Relaxed surfaces of Zr2GaSb3 (P-4m2)

Miller indices refer to the conventional cell with roughly a = 3.9 Å, c = 8.8 Å. A slab's termination, or an adsorbate's site, needn't be the most stable one. Unless it was free, the lattice is the bulk crystal's, which may come from another functional.

A (111) slab (5 Ga, 15 Sb and 10 Zr atoms), relaxed in r2SCAN:
30
Lattice="5.5555 0 0 2.7777 9.2102 0 0 0 26.8613" pbc="T T F"
Sb 4.177 2.521 7.506
Zr 1.399 1.923 7.803
Sb 2.842 8.366 7.778
Ga 5.55 8.485 8.174
Sb 6.838 5.001 8.322
Zr 4.064 5.681 8.869
Zr 4.236 0.935 10.114
Sb 1.433 1.945 10.576
Ga 2.778 7.58 10.651
Sb 5.55 7.522 10.76
Sb 4.169 3.87 11.131
Zr 6.957 4.94 11.367
Zr 1.387 0.073 12.8
Sb 4.17 1.072 13.096
Sb 2.777 6.697 13.43
Ga 5.565 6.697 13.431
Sb 1.393 3.112 13.765
Zr 4.165 4.11 14.062
Zr 6.956 8.454 15.493
Sb 1.39 0.314 15.73
Sb 5.55 5.872 16.101
Ga 2.778 5.814 16.211
Sb 4.21 2.238 16.285
Zr 1.457 3.249 16.747
Zr 4.065 7.713 17.992
Sb 6.839 8.393 18.539
Ga 5.549 4.909 18.688
Zr 4.174 2.26 19.058
Sb 2.84 5.028 19.084
Sb 1.397 1.665 19.357

A (001) slab (2 Ga, 6 Sb and 4 Zr atoms), relaxed in r2SCAN:
12
Lattice="3.9283 0 0 0 3.9283 0 0 0 30.5488" pbc="T T F"
Sb 0 1.964 7.644
Zr 1.964 0 8.591
Ga 0 0 10.918
Sb 1.964 1.964 10.896
Zr 0 1.964 13.165
Sb 1.964 0 14.256
Sb 0 1.964 16.293
Zr 1.964 0 17.383
Ga 0 0 19.631
Sb 1.964 1.964 19.653
Zr 0 1.964 21.958
Sb 1.964 0 22.905

A (101) slab (4 Ga, 12 Sb and 8 Zr atoms), relaxed in r2SCAN with the first 10 atoms held:
24
Lattice="3.9283 0 0 0 9.62 0 0 0 28.3729" pbc="T T F"
Ga 0 6.412 11.497
Zr 0 3.52 12.355
Zr 1.964 8.501 12.432
Sb 1.964 5.61 13.29
Sb 1.964 1.719 13.701
Sb 0 8.698 14.672
Ga 0 4.808 15.083
Zr 0 1.916 15.941
Zr 1.964 6.897 16.018
Sb 1.964 4.005 16.876
Sb 0 2.459 7.64
Ga 0 7.904 7.796
Zr 1.964 0.524 8.835
Zr 0 5.151 8.878
Sb 1.964 7.25 9.64
Sb 1.964 3.314 10.058
Sb 0 0.64 11.051
Sb 1.964 0.15 17.3
Sb 0 7.073 18.34
Ga 0 3.163 18.824
Zr 0 0.343 19.487
Zr 1.964 5.221 19.516
Sb 1.964 2.423 20.61
Sb 1.964 7.949 20.704

A (114) slab (6 Ga, 18 Sb and 12 Zr atoms), relaxed in r2SCAN:
36
Lattice="5.5555 0 0 0 14.1621 0 0 0 27.1989" pbc="T T F"
Sb 1.266 2.898 7.727
Zr 4.109 2.864 8.565
Sb 2.917 5.685 9.061
Sb 4.095 0.124 9.242
Ga 0.111 5.356 9.349
Zr 1.325 0.863 10.052
Zr 4.295 7.863 10.469
Sb 1.509 8.681 10.494
Ga 2.764 3.447 10.99
Sb 1.343 12.184 11.048
Sb 5.531 3.286 11.153
Zr 4.11 12.806 11.794
Zr 1.484 5.816 11.94
Sb 2.717 1.167 12.699
Sb 4.126 9.895 12.654
Ga 5.498 1.032 12.792
Sb 4.232 6.416 12.866
Zr 1.338 10.543 13.416
Zr 4.116 3.612 13.783
Sb 1.454 7.74 14.333
Ga 2.721 13.123 14.407
Sb 1.349 4.261 14.545
Sb 5.495 12.988 14.5
Zr 4.262 8.34 15.259
Zr 1.332 1.35 15.405
Sb 2.753 10.869 16.045
Sb 4.121 1.971 16.151
Ga 5.542 10.708 16.209
Sb 4.287 5.475 16.705
Zr 1.517 6.292 16.73
Zr 4.103 13.292 17.147
Ga 2.888 8.799 17.85
Sb 1.317 14.032 17.957
Sb 0.139 8.471 18.138
Zr 1.332 11.291 18.634
Sb 4.044 11.257 19.472

A (114) slab (9 Ga, 27 Sb and 18 Zr atoms), relaxed in r2SCAN:
54
Lattice="5.5555 0 0 0 14.1621 0 0 0 32.366" pbc="T T F"
Sb 1.289 2.88 7.706
Zr 4.132 2.853 8.543
Sb 2.922 5.668 9.069
Sb 4.124 0.12 9.243
Ga 0.117 5.36 9.339
Zr 1.349 0.839 10.044
Zr 4.277 7.886 10.463
Sb 1.492 8.71 10.522
Ga 2.798 3.429 10.986
Sb 0.015 3.285 11.121
Sb 1.371 12.122 11.06
Zr 4.139 12.777 11.77
Zr 1.474 5.843 11.914
Sb 4.115 9.907 12.639
Sb 2.756 1.126 12.712
Ga 5.533 1.064 12.766
Sb 4.232 6.396 12.845
Zr 1.341 10.538 13.496
Zr 4.148 3.596 13.709
Sb 1.367 7.679 14.399
Ga 2.731 13.081 14.445
Sb 1.387 4.292 14.539
Sb 5.505 13.043 14.473
Zr 4.149 8.402 15.228
Zr 1.366 1.388 15.38
Sb 4.14 5.55 16.143
Sb 4.14 2.067 16.223
Sb 2.729 10.89 16.183
Ga 5.509 10.89 16.183
Zr 1.366 6.23 16.986
Zr 4.149 13.378 17.138
Sb 1.387 3.326 17.827
Ga 2.731 8.698 17.921
Sb 5.505 8.737 17.893
Sb 1.367 14.101 17.967
Zr 4.148 4.022 18.657
Zr 1.341 11.241 18.87
Sb 4.232 1.222 19.521
Ga 5.533 6.553 19.6
Sb 2.756 6.492 19.654
Sb 4.115 11.873 19.727
Zr 1.474 1.775 20.452
Zr 4.139 9.003 20.596
Sb 0.015 4.333 21.245
Sb 1.371 9.657 21.306
Ga 2.798 4.189 21.38
Sb 1.492 13.07 21.844
Zr 4.277 13.894 21.903
Zr 1.349 6.779 22.322
Ga 0.117 2.258 23.027
Sb 4.124 7.498 23.123
Sb 2.922 1.95 23.297
Zr 4.132 4.765 23.823
Sb 1.289 4.738 24.66

A (110) slab (10 Ga, 30 Sb and 20 Zr atoms), relaxed in r2SCAN with the first 24 atoms held:
60
Lattice="5.5555 0 0 0 17.5627 0 0 0 27.4999" pbc="T T F"
Zr 4.167 2.289 11.667
Sb 1.389 3.384 11.667
Sb 4.167 5.398 11.667
Zr 1.389 6.492 11.667
Zr 4.167 11.07 11.667
Sb 1.389 12.165 11.667
Sb 4.167 14.179 11.667
Zr 1.389 15.274 11.667
Ga 0 0 13.055
Sb 2.778 0 13.055
Ga 0 8.781 13.055
Sb 2.778 8.781 13.055
Zr 1.389 2.289 14.444
Sb 4.167 3.384 14.444
Sb 1.389 5.398 14.444
Zr 4.167 6.492 14.444
Zr 1.389 11.07 14.444
Sb 4.167 12.165 14.444
Sb 1.389 14.179 14.444
Zr 4.167 15.274 14.444
Sb 0 0 15.833
Ga 2.778 0 15.833
Sb 0 8.781 15.833
Ga 2.778 8.781 15.833
Sb 2.929 8.964 7.343
Sb 2.627 17.38 7.343
Ga 4.907 1.056 7.588
Ga 0.648 7.725 7.588
Sb 4.448 12.05 8.771
Sb 1.108 14.294 8.771
Sb 4.192 3.471 8.91
Sb 1.364 5.31 8.91
Zr 1.465 2.244 8.973
Zr 4.091 6.538 8.973
Zr 1.647 11.165 9.01
Zr 3.908 15.179 9.01
Sb 0.064 8.817 10.236
Ga 2.835 8.802 10.169
Ga 2.721 17.542 10.169
Sb 5.492 17.527 10.236
Sb 1.383 3.358 17.081
Sb 4.173 5.423 17.081
Sb 1.391 12.145 17.075
Sb 4.165 14.2 17.075
Zr 4.157 2.282 17.278
Zr 1.399 6.499 17.278
Zr 4.156 11.058 17.267
Zr 1.399 15.286 17.267
Ga 0.01 0.012 18.672
Ga 5.545 8.77 18.672
Sb 2.785 0 18.901
Sb 2.77 8.782 18.901
Zr 1.425 2.803 19.759
Zr 4.131 5.978 19.759
Zr 1.42 11.615 19.76
Zr 4.136 14.729 19.76
Sb 4.213 2.964 20.367
Sb 1.343 5.817 20.367
Sb 4.208 11.741 20.368
Sb 1.348 14.603 20.368

A (112) slab (5 Ga, 15 Sb and 10 Zr atoms), relaxed in r2SCAN:
30
Lattice="5.5555 0 0 0 10.3911 0 0 0 25.6604" pbc="T T F"
Sb 1.263 4.375 7.503
Sb 2.898 7.536 7.838
Zr 4.094 4.771 8.235
Ga 0.093 7.34 8.178
Sb 1.479 0.518 8.414
Zr 4.255 10.104 8.434
Sb 4.07 2.37 9.822
Zr 1.305 3.28 10.378
Ga 2.757 6.021 10.431
Sb 5.522 5.972 10.545
Zr 1.461 8.635 10.489
Sb 4.219 9.444 11.142
Sb 1.372 0.85 12.215
Zr 4.143 1.776 12.714
Sb 2.725 4.451 12.83
Ga 5.507 4.451 12.83
Zr 4.143 7.126 12.946
Sb 1.372 8.051 13.445
Sb 4.219 9.849 14.519
Sb 5.522 2.93 15.116
Zr 1.461 0.266 15.172
Ga 2.757 2.88 15.23
Zr 1.305 5.622 15.283
Sb 4.07 6.532 15.838
Sb 1.479 8.384 17.246
Zr 4.255 9.189 17.227
Zr 4.094 4.13 17.425
Ga 0.093 1.562 17.482
Sb 2.898 1.365 17.822
Sb 1.263 4.526 18.157

A (225) slab (10 Ga, 30 Sb and 20 Zr atoms), relaxed in r2SCAN:
60
Lattice="5.5555 0 0 2.7777 22.3907 0 0 0 26.8236" pbc="T T F"
Sb 1.277 4.253 7.401
Zr 4.119 4.393 8.216
Sb 2.905 7.24 8.162
Ga 5.647 7.04 8.484
Sb 6.958 13.631 8.742
Sb 1.473 10.663 8.82
Zr 4.266 9.716 9.012
Sb 4.119 1.861 9.463
Sb 2.768 17.101 9.495
Zr 4.17 14.457 9.569
Ga 5.56 17.208 9.765
Zr 1.332 2.747 10.116
Sb 6.745 20.079 10.054
Zr 4.013 19.662 10.397
Ga 2.781 5.429 10.498
Sb 5.558 5.346 10.636
Zr 1.482 7.979 10.936
Sb 4.165 11.968 10.924
Sb 1.365 0.047 11.527
Sb 4.24 8.701 11.639
Zr 6.942 12.809 11.592
Ga 2.789 15.497 11.929
Sb 5.551 15.46 11.987
Zr 4.129 0.905 12.245
Zr 6.991 18.028 12.427
Sb 2.757 3.533 12.692
Ga 5.539 3.513 12.708
Sb 4.191 18.809 13.035
Zr 4.171 6.161 13.118
Sb 1.406 10.216 13.093
Sb 1.406 7.002 13.731
Zr 4.171 11.056 13.705
Sb 6.969 20.799 13.788
Sb 2.757 13.685 14.132
Ga 5.539 13.704 14.116
Zr 4.213 21.58 14.397
Zr 4.129 16.312 14.578
Sb 5.551 1.757 14.836
Ga 2.789 1.721 14.895
Zr 1.387 4.409 15.231
Sb 4.24 8.517 15.185
Sb 6.921 17.17 15.297
Sb 4.165 5.25 15.899
Zr 1.482 9.239 15.887
Sb 5.558 11.872 16.187
Ga 2.781 11.788 16.326
Zr 6.79 19.946 16.426
Zr 6.887 14.471 16.708
Sb 3.967 19.53 16.769
Ga 0.004 0.009 17.059
Sb 2.768 0.116 17.328
Zr 4.17 2.76 17.255
Sb 4.119 15.357 17.361
Zr 4.266 7.502 17.812
Sb 1.473 6.555 18.004
Sb 1.403 3.586 18.082
Ga 5.647 10.178 18.339
Zr 4.119 12.824 18.607
Sb 2.905 9.977 18.662
Sb 6.833 12.965 19.422

A (225) slab (15 Ga, 45 Sb and 30 Zr atoms), relaxed in r2SCAN:
90
Lattice="5.5555 0 0 2.7777 22.3907 0 0 0 32.2705" pbc="T T F"
Sb 1.264 4.064 7.557
Sb 2.898 7.083 8.273
Zr 4.109 4.221 8.389
Ga 5.636 6.865 8.608
Sb 6.963 13.545 8.594
Sb 1.478 10.548 8.812
Zr 4.267 9.578 9.067
Sb 2.805 17.154 9.259
Zr 4.175 14.416 9.388
Ga 5.551 17.21 9.626
Sb 4.115 1.695 9.689
Sb 6.836 20.356 9.91
Zr 4.085 19.741 10.152
Zr 1.328 2.632 10.3
Ga 2.775 5.324 10.639
Sb 5.553 5.23 10.794
Sb 4.172 11.95 10.82
Zr 1.474 7.894 10.993
Zr 6.95 12.798 11.456
Sb 4.234 8.639 11.742
Ga 2.803 15.568 11.671
Sb 5.58 15.474 11.782
Sb 4.126 22.32 11.755
Zr 6.976 18.152 12.077
Zr 4.122 0.768 12.483
Sb 2.742 3.464 12.845
Sb 4.184 18.94 12.826
Ga 5.522 3.409 12.89
Sb 1.4 10.229 12.982
Zr 4.147 6.104 13.241
Zr 4.184 11.111 13.646
Sb 1.386 6.959 13.878
Sb 2.786 13.781 13.93
Ga 5.564 13.753 13.952
Sb 6.932 20.564 14.016
Zr 4.157 16.42 14.287
Zr 4.162 21.467 14.66
Ga 2.755 1.717 15.002
Sb 6.949 17.297 14.958
Sb 5.52 1.701 15.057
Sb 4.175 8.543 15.171
Zr 1.371 4.354 15.39
Zr 1.404 9.408 15.814
Sb 4.146 5.214 16.058
Ga 2.79 12.053 16.135
Sb 5.566 12.053 16.135
Sb 4.146 18.892 16.213
Zr 6.96 14.697 16.456
Zr 6.927 19.752 16.881
Sb 4.175 15.563 17.099
Sb 2.742 0.013 17.214
Sb 1.393 6.808 17.312
Ga 8.31 22.388 17.268
Zr 4.162 2.638 17.611
Zr 4.157 7.685 17.983
Sb 1.376 3.541 18.254
Sb 2.786 10.324 18.34
Ga 5.564 10.352 18.318
Sb 6.941 17.146 18.393
Zr 4.184 12.994 18.625
Zr 4.147 18.002 19.029
Sb 6.956 13.877 19.289
Sb 4.184 5.165 19.444
Sb 2.742 20.641 19.425
Ga 5.522 20.696 19.381
Zr 1.345 0.947 19.788
Zr 1.42 5.953 20.194
Sb 4.126 1.785 20.516
Sb 5.58 8.631 20.489
Sb 4.234 15.466 20.529
Ga 2.803 8.537 20.6
Zr 6.95 11.307 20.815
Zr 7.03 16.212 21.278
Sb 4.172 12.155 21.45
Sb 5.553 18.875 21.476
Ga 2.775 18.781 21.632
Zr 6.884 21.474 21.97
Zr 4.085 4.364 22.119
Sb 1.281 3.749 22.361
Sb 1.337 0.02 22.582
Ga 5.551 6.896 22.645
Zr 4.175 9.689 22.882
Sb 2.805 6.951 23.012
Zr 4.267 14.528 23.203
Sb 7.033 13.558 23.459
Sb 1.408 10.56 23.677
Ga 5.636 17.24 23.662
Zr 4.109 19.885 23.881
Sb 2.898 17.023 23.997
Sb 6.82 20.041 24.713

A (113) slab (6 Ga, 18 Sb and 12 Zr atoms), relaxed in r2SCAN:
36
Lattice="5.5555 0 0 2.7777 12.106 0 0 0 27.718" pbc="T T F"
Sb 1.291 3.555 7.634
Zr 4.135 3.665 8.459
Sb 2.895 6.542 8.529
Ga 5.631 6.289 8.888
Sb 7.007 9.695 9.51
Sb 4.114 1.04 9.554
Zr 4.245 8.946 9.637
Zr 1.329 1.952 10.237
Ga 2.773 4.605 10.776
Sb 5.536 4.483 10.961
Zr 7.019 7.115 11.365
Sb 4.108 11.306 11.44
Sb 4.224 7.761 12.162
Zr 6.888 12.025 12.259
Sb 2.73 2.589 12.823
Ga 5.51 2.507 12.911
Zr 4.163 5.14 13.529
Sb 6.95 9.305 13.571
Sb 1.395 5.98 14.149
Zr 4.162 10.145 14.189
Ga 2.732 0.672 14.807
Sb 5.508 0.59 14.895
Zr 1.335 3.26 15.459
Sb 4.223 7.524 15.556
Sb 4.108 3.979 16.278
Zr 7.019 8.169 16.354
Sb 5.535 10.802 16.757
Ga 2.773 10.68 16.942
Zr 4.107 1.227 17.48
Zr 4.244 6.339 18.082
Sb 1.335 2.138 18.163
Sb 1.451 5.591 18.207
Ga 5.631 8.997 18.83
Sb 2.895 8.744 19.189
Zr 4.135 11.621 19.259
Sb 6.845 11.729 20.084

A (110) slab (10 Ga, 30 Sb and 20 Zr atoms), relaxed in r2SCAN with the first 16 atoms held:
60
Lattice="8.7813 0 0 0 11.111 0 0 0 28.8887" pbc="T T F"
Ga 0 0 13.055
Sb 0 2.778 13.055
Ga 0 5.555 13.055
Sb 0 8.333 13.055
Sb 3.384 1.389 14.444
Zr 6.492 1.389 14.444
Zr 2.289 4.167 14.444
Sb 5.398 4.167 14.444
Sb 3.384 6.944 14.444
Zr 6.492 6.944 14.444
Zr 2.289 9.722 14.444
Sb 5.398 9.722 14.444
Sb 0 0 15.833
Ga 0 2.778 15.833
Sb 0 5.555 15.833
Ga 0 8.333 15.833
Sb 0.025 8.299 7.377
Ga 7.583 10.647 7.569
Sb 3.087 1.223 8.68
Sb 5.645 4.322 8.727
Sb 3.339 6.788 8.817
Zr 6.529 7.088 8.983
Zr 2.224 9.559 8.995
Sb 5.27 9.764 8.961
Zr 6.195 1.513 9.082
Zr 2.576 4.004 9.144
Sb 0.064 5.533 10.093
Sb 8.727 0.016 10.206
Ga 8.75 2.782 10.152
Ga 8.775 8.314 10.222
Zr 2.287 1.367 11.638
Zr 6.505 4.2 11.654
Zr 2.299 6.918 11.653
Sb 5.415 6.953 11.678
Sb 3.328 9.696 11.675
Zr 6.475 9.73 11.667
Sb 5.386 1.394 11.779
Sb 3.402 4.151 11.792
Sb 3.403 4.173 17.112
Sb 5.38 6.929 17.097
Zr 2.303 1.402 17.219
Sb 5.458 1.367 17.218
Zr 2.282 6.98 17.239
Sb 3.365 9.735 17.202
Zr 6.479 9.703 17.239
Zr 6.502 4.146 17.266
Sb 0.058 2.795 18.685
Ga 0.037 5.563 18.707
Ga 0 11.095 18.669
Sb 8.721 8.309 18.801
Zr 6.237 6.787 19.737
Zr 2.611 4.296 19.817
Zr 6.546 1.233 19.902
Sb 3.509 1.428 19.923
Zr 2.251 9.869 19.894
Sb 5.456 9.553 20.086
Sb 5.684 4.013 20.224
Sb 3.148 7.116 20.161
Ga 1.2 2.333 21.318
Sb 8.758 11.09 21.507

A (321) slab (10 Ga, 30 Sb and 20 Zr atoms), relaxed in r2SCAN with the first 22 atoms held:
60
Lattice="10.3911 0 0 2.9657 12.0613 0 0 0 25.9363" pbc="T T F"
Zr 4.744 6.119 11.15
Zr 10.098 6.217 11.126
Sb 4.451 11.056 11.408
Sb 2.117 4.502 11.532
Sb 5.304 3.265 11.825
Ga 5.936 8.772 11.949
Zr 2.677 1.648 12.208
Zr 7.714 1.551 12.231
Sb 7.421 6.488 12.49
Sb 8.053 11.995 12.614
Sb 11.24 10.758 12.906
Ga 8.906 4.203 13.03
Zr 3.259 9.043 13.312
Zr 8.613 9.141 13.289
Sb 10.391 1.919 13.571
Sb 11.023 7.426 13.695
Sb 3.819 6.189 13.987
Ga 4.451 11.696 14.111
Zr 6.229 4.475 14.393
Zr 1.192 4.572 14.37
Sb 5.936 9.412 14.652
Sb 3.602 2.857 14.776
Sb 11.287 8.804 7.05
Sb 10.511 0.772 8.063
Sb 10.704 5.975 8.086
Zr 3.196 7.679 8.227
Zr 8.771 7.948 8.213
Sb 3.986 4.918 8.393
Ga 4.335 10.443 8.75
Sb 5.974 8.243 8.816
Sb 3.195 1.157 9.112
Zr 1.348 3.361 9.064
Zr 6.174 3.257 9.207
Sb 6.753 0.404 9.521
Ga 7.418 5.889 9.76
Zr 12.112 10.665 9.935
Sb 8.93 3.573 10.136
Zr 7.154 10.742 10.186
Sb 9.591 9.105 10.569
Ga 10.332 1.249 10.768
Sb 2.324 7.853 10.842
Sb 6.861 1.593 15.019
Ga 7.377 7.136 15.327
Zr 4.171 0.087 15.422
Zr 12.258 11.88 15.393
Sb 8.899 4.878 15.706
Sb 9.59 10.395 15.829
Sb 2.473 9.106 16.198
Ga 10.426 2.31 16.291
Zr 10.006 7.549 16.412
Zr 4.733 7.208 16.489
Sb 1.561 0.21 17.014
Sb 1.893 5.789 17.146
Ga 7.13 10.167 17.315
Zr 7.767 2.747 17.418
Zr 2.644 2.936 17.39
Sb 5.555 4.483 17.373
Ga 10.234 4.172 18.1
Sb 7.347 7.671 18.066
Sb 5.108 1.632 18.164

A (110) slab (10 Ga, 30 Sb and 20 Zr atoms), relaxed in r2SCAN:
60
Lattice="5.5555 0 0 0 17.5627 0 0 0 28.8887" pbc="T T F"
Sb 2.778 0 7.401
Ga 0 0 7.691
Sb 1.253 5.501 8.645
Sb 4.303 12.061 8.645
Sb 4.457 3.149 8.796
Sb 1.099 14.414 8.796
Zr 1.659 2.318 9.086
Zr 4.044 6.246 9.064
Zr 1.512 11.317 9.064
Zr 3.897 15.245 9.086
Sb 0 8.781 9.817
Ga 2.778 8.781 10.033
Ga 2.778 0 10.311
Sb 0 0 10.433
Zr 1.375 6.484 11.537
Zr 4.18 11.079 11.537
Zr 4.179 2.284 11.723
Sb 4.167 5.376 11.689
Sb 1.389 12.187 11.689
Zr 1.376 15.278 11.723
Sb 1.405 3.376 11.789
Sb 4.151 14.187 11.789
Ga 0 8.781 12.824
Sb 2.778 8.781 12.856
Ga 0 0 13.221
Sb 2.778 0 13.197
Sb 1.396 5.464 14.345
Sb 4.16 12.099 14.345
Zr 4.179 6.503 14.356
Zr 1.377 11.059 14.356
Zr 1.401 2.278 14.533
Sb 4.173 3.317 14.544
Sb 1.382 14.245 14.544
Zr 4.155 15.285 14.533
Sb 0 8.781 15.691
Ga 2.778 8.781 15.667
Sb 0 0 16.032
Ga 2.778 0 16.065
Sb 4.183 5.405 17.1
Sb 1.373 12.157 17.1
Sb 1.389 3.405 17.2
Zr 1.401 6.497 17.165
Zr 4.154 11.066 17.165
Sb 4.166 14.157 17.2
Zr 4.153 2.298 17.352
Zr 1.402 15.265 17.352
Sb 2.778 8.781 18.455
Ga 0 8.781 18.578
Ga 0 0 18.856
Sb 2.778 0 19.072
Zr 1.266 2.535 19.825
Zr 4.436 6.464 19.802
Zr 1.119 11.099 19.802
Zr 4.289 15.027 19.825
Sb 1.679 5.633 20.093
Sb 3.876 11.93 20.093
Sb 4.031 3.28 20.244
Sb 1.525 14.283 20.244
Ga 2.778 8.781 21.198
Sb 0 8.781 21.487

A (321) slab (10 Ga, 30 Sb and 20 Zr atoms), relaxed in r2SCAN with the first 24 atoms held:
60
Lattice="10.3911 0 0 2.9657 12.0613 0 0 0 25.5197" pbc="T T F"
Sb 2.334 7.834 10.744
Ga 10.391 1.279 10.868
Zr 4.744 6.119 11.15
Zr 10.098 6.217 11.126
Sb 4.451 11.056 11.408
Sb 2.117 4.502 11.532
Sb 5.304 3.265 11.825
Ga 5.936 8.772 11.949
Zr 2.677 1.648 12.208
Zr 7.714 1.551 12.231
Sb 7.421 6.488 12.49
Sb 8.053 11.995 12.614
Sb 11.24 10.758 12.906
Ga 8.906 4.203 13.03
Zr 3.259 9.043 13.312
Zr 8.613 9.141 13.289
Sb 10.391 1.919 13.571
Sb 11.023 7.426 13.695
Sb 3.819 6.189 13.987
Ga 4.451 11.696 14.111
Zr 6.229 4.475 14.393
Zr 1.192 4.572 14.37
Sb 5.936 9.412 14.652
Sb 3.602 2.857 14.776
Sb 11.243 9.513 7.269
Ga 8.186 1.685 7.929
Sb 0.282 0.759 7.957
Zr 3.019 7.795 8.073
Zr 9.013 7.911 8.099
Sb 10.848 5.839 8.153
Sb 3.968 5.06 8.371
Sb 6.028 8.227 8.604
Ga 4.289 10.341 8.755
Zr 6.057 3.217 9.122
Zr 1.34 3.265 9.131
Sb 3.538 1.358 9.325
Ga 7.399 5.897 9.732
Sb 6.633 0.286 9.781
Zr 12.11 10.676 9.959
Zr 7.095 10.686 10.143
Sb 8.89 3.553 10.197
Sb 9.524 9.061 10.56
Sb 6.801 1.548 14.963
Ga 7.374 7.093 15.329
Zr 12.255 11.874 15.403
Zr 4.152 0.084 15.45
Sb 9.581 10.38 15.834
Sb 8.923 4.825 15.858
Sb 2.571 9.121 16.228
Ga 10.385 2.436 16.296
Zr 9.997 7.537 16.41
Zr 4.729 7.17 16.491
Sb 1.519 0.295 17.034
Sb 1.884 5.815 17.095
Zr 7.658 2.637 17.333
Ga 7.126 10.152 17.341
Zr 2.664 3.03 17.381
Sb 5.548 4.461 17.372
Sb 7.353 7.642 18.073
Sb 5.033 1.599 18.193
